Relaxed structures: CsGaSe2

One point defect at a time was put into CsGaSe2: Ga vacancy; Cs vacancy; H interstitial. The perfect cell has 32 atoms. Its lattice was held, and the atoms relaxed.

CsGaSe2 (C2/c), relaxed in r2SCAN+D3(BJ):
{"group": "C2/c", "cell": {"a": 7.623, "b": 12.51, "c": 6.168, "beta": 113.86}, "sites": [["Cs", "4e", 0, 0.1402, 0.75], ["Ga", "4e", 0, 0.497, 0.25], ["Se", "8f", 0.1863, 0.3936, 0.5982]]}

A neutral Ga vacancy in CsGaSe2 (C2/c), 32-atom cell, spin-polarized, relaxed in r2SCAN:
{"group": "C2", "cell": {"a": 17.049, "b": 12.691, "c": 11.708, "beta": 117.87}, "sites": [["Cs", "2a", 0, 0.8193, 0], ["Cs", "2b", 0, 0.3297, 0.5], ["Cs", "4c", 0.1205, 0.5382, 0.8674], ["Cs", "4c", 0.1264, 0.0488, 0.386], ["Cs", "4c", 0.2475, 0.3273, 0.2593], ["Ga", "2b", 0, 0.6907, 0.5], ["Ga", "4c", 0.0964, 0.1931, 0.861], ["Ga", "4c", 0.126, 0.6848, 0.3659], ["Ga", "4c", 0.2455, 0.1851, 0.7658], ["Se", "4c", 0.0049, 0.789, 0.681], ["Se", "4c", 0.0244, 0.3089, 0.2298], ["Se", "4c", 0.0773, 0.0945, 0.0298], ["Se", "4c", 0.1139, 0.0796, 0.7044], ["Se", "4c", 0.1236, 0.581, 0.1893], ["Se", "4c", 0.1316, 0.5864, 0.5484], ["Se", "4c", 0.2435, 0.2741, 0.9489], ["Se", "4c", 0.2478, 0.2941, 0.5962]]}

A neutral Ga vacancy in CsGaSe2 (C2/c), 32-atom cell, spin-polarized, relaxed in PBEsol:
{"group": "C2", "cell": {"a": 16.886, "b": 12.365, "c": 11.597, "beta": 118.42}, "sites": [["Cs", "2a", 0, 0.8188, 0], ["Cs", "2b", 0, 0.3271, 0.5], ["Cs", "4c", 0.1191, 0.5396, 0.867], ["Cs", "4c", 0.1268, 0.0504, 0.3878], ["Cs", "4c", 0.2469, 0.3241, 0.2575], ["Ga", "2b", 0, 0.6909, 0.5], ["Ga", "4c", 0.0955, 0.1942, 0.8604], ["Ga", "4c", 0.126, 0.684, 0.3661], ["Ga", "4c", 0.2453, 0.185, 0.7658], ["Se", "4c", 0.0062, 0.7922, 0.6833], ["Se", "4c", 0.0281, 0.3119, 0.2349], ["Se", "4c", 0.0783, 0.095, 0.0326], ["Se", "4c", 0.1125, 0.0758, 0.7031], ["Se", "4c", 0.1222, 0.5774, 0.1871], ["Se", "4c", 0.1327, 0.5826, 0.5505], ["Se", "4c", 0.2445, 0.2775, 0.9506], ["Se", "4c", 0.2463, 0.2966, 0.5936]]}

A neutral Ga vacancy in CsGaSe2 (C2/c), 32-atom cell, spin-polarized, relaxed in r2SCAN+D3(BJ):
{"group": "C2", "cell": {"a": 16.922, "b": 12.51, "c": 11.584, "beta": 118.67}, "sites": [["Cs", "2a", 0, 0.8189, 0], ["Cs", "2b", 0, 0.3286, 0.5], ["Cs", "4c", 0.1231, 0.5389, 0.8679], ["Cs", "4c", 0.1271, 0.0487, 0.387], ["Cs", "4c", 0.2483, 0.3265, 0.2601], ["Ga", "2b", 0, 0.69, 0.5], ["Ga", "4c", 0.0972, 0.1941, 0.8623], ["Ga", "4c", 0.1257, 0.684, 0.3658], ["Ga", "4c", 0.2461, 0.1851, 0.7662], ["Se", "4c", 0.0059, 0.7908, 0.6823], ["Se", "4c", 0.0253, 0.3114, 0.2293], ["Se", "4c", 0.0785, 0.0938, 0.0325], ["Se", "4c", 0.1137, 0.0775, 0.705], ["Se", "4c", 0.1222, 0.5784, 0.1875], ["Se", "4c", 0.1325, 0.5832, 0.55], ["Se", "4c", 0.2457, 0.2777, 0.9505], ["Se", "4c", 0.2473, 0.2958, 0.5947]]}

A neutral Cs vacancy in CsGaSe2 (C2/c), 32-atom cell, spin-polarized, relaxed in r2SCAN:
{"group": "C2", "cell": {"a": 17.049, "b": 12.691, "c": 11.708, "beta": 117.87}, "sites": [["Cs", "2b", 0, 0.3313, 0.5], ["Cs", "4c", 0.1191, 0.5582, 0.886], ["Cs", "4c", 0.1214, 0.034, 0.3529], ["Cs", "4c", 0.2409, 0.8291, 0.7502], ["Ga", "2a", 0, 0.1962, 0], ["Ga", "2b", 0, 0.6854, 0.5], ["Ga", "4c", 0.1208, 0.1918, 0.867], ["Ga", "4c", 0.1303, 0.679, 0.3841], ["Ga", "4c", 0.2447, 0.1905, 0.7395], ["Se", "4c", 0.0005, 0.7853, 0.6751], ["Se", "4c", 0.0101, 0.2968, 0.182], ["Se", "4c", 0.1126, 0.0868, 0.6889], ["Se", "4c", 0.1297, 0.0909, 0.047], ["Se", "4c", 0.1299, 0.5769, 0.2101], ["Se", "4c", 0.1322, 0.5794, 0.5621], ["Se", "4c", 0.2378, 0.2844, 0.5551], ["Se", "4c", 0.2492, 0.2977, 0.9131]]}

A neutral Cs vacancy in CsGaSe2 (C2/c), 32-atom cell, spin-polarized, relaxed in PBEsol:
{"group": "C2", "cell": {"a": 16.886, "b": 12.365, "c": 11.597, "beta": 118.42}, "sites": [["Cs", "2b", 0, 0.3291, 0.5], ["Cs", "4c", 0.1187, 0.56, 0.8873], ["Cs", "4c", 0.1213, 0.0364, 0.353], ["Cs", "4c", 0.2402, 0.8268, 0.7492], ["Ga", "2a", 0, 0.1967, 0], ["Ga", "2b", 0, 0.6852, 0.5], ["Ga", "4c", 0.121, 0.1924, 0.8678], ["Ga", "4c", 0.1301, 0.6784, 0.3835], ["Ga", "4c", 0.2451, 0.1905, 0.7405], ["Se", "4c", 0.0023, 0.788, 0.6777], ["Se", "4c", 0.012, 0.3001, 0.1849], ["Se", "4c", 0.1111, 0.0841, 0.6871], ["Se", "4c", 0.1285, 0.5726, 0.208], ["Se", "4c", 0.1314, 0.088, 0.0499], ["Se", "4c", 0.1339, 0.576, 0.5644], ["Se", "4c", 0.2363, 0.2873, 0.5533], ["Se", "4c", 0.2486, 0.801, 0.0835]]}

A neutral Cs vacancy in CsGaSe2 (C2/c), 32-atom cell, spin-polarized, relaxed in r2SCAN+D3(BJ):
{"group": "C2", "cell": {"a": 16.922, "b": 12.51, "c": 11.584, "beta": 118.67}, "sites": [["Cs", "2b", 0, 0.3308, 0.5], ["Cs", "4c", 0.1207, 0.556, 0.8843], ["Cs", "4c", 0.1214, 0.0356, 0.3557], ["Cs", "4c", 0.2443, 0.8289, 0.7521], ["Ga", "2a", 0, 0.1928, 0], ["Ga", "2b", 0, 0.6872, 0.5], ["Ga", "4c", 0.1219, 0.1901, 0.8686], ["Ga", "4c", 0.1285, 0.6812, 0.3813], ["Ga", "4c", 0.2467, 0.1915, 0.7424], ["Se", "4c", 0.0036, 0.7889, 0.6784], ["Se", "4c", 0.0106, 0.2966, 0.1831], ["Se", "4c", 0.1139, 0.0844, 0.6882], ["Se", "4c", 0.1252, 0.5779, 0.2039], ["Se", "4c", 0.1305, 0.0849, 0.0482], ["Se", "4c", 0.133, 0.5789, 0.5618], ["Se", "4c", 0.2378, 0.2877, 0.5557], ["Se", "4c", 0.2486, 0.7992, 0.0819]]}
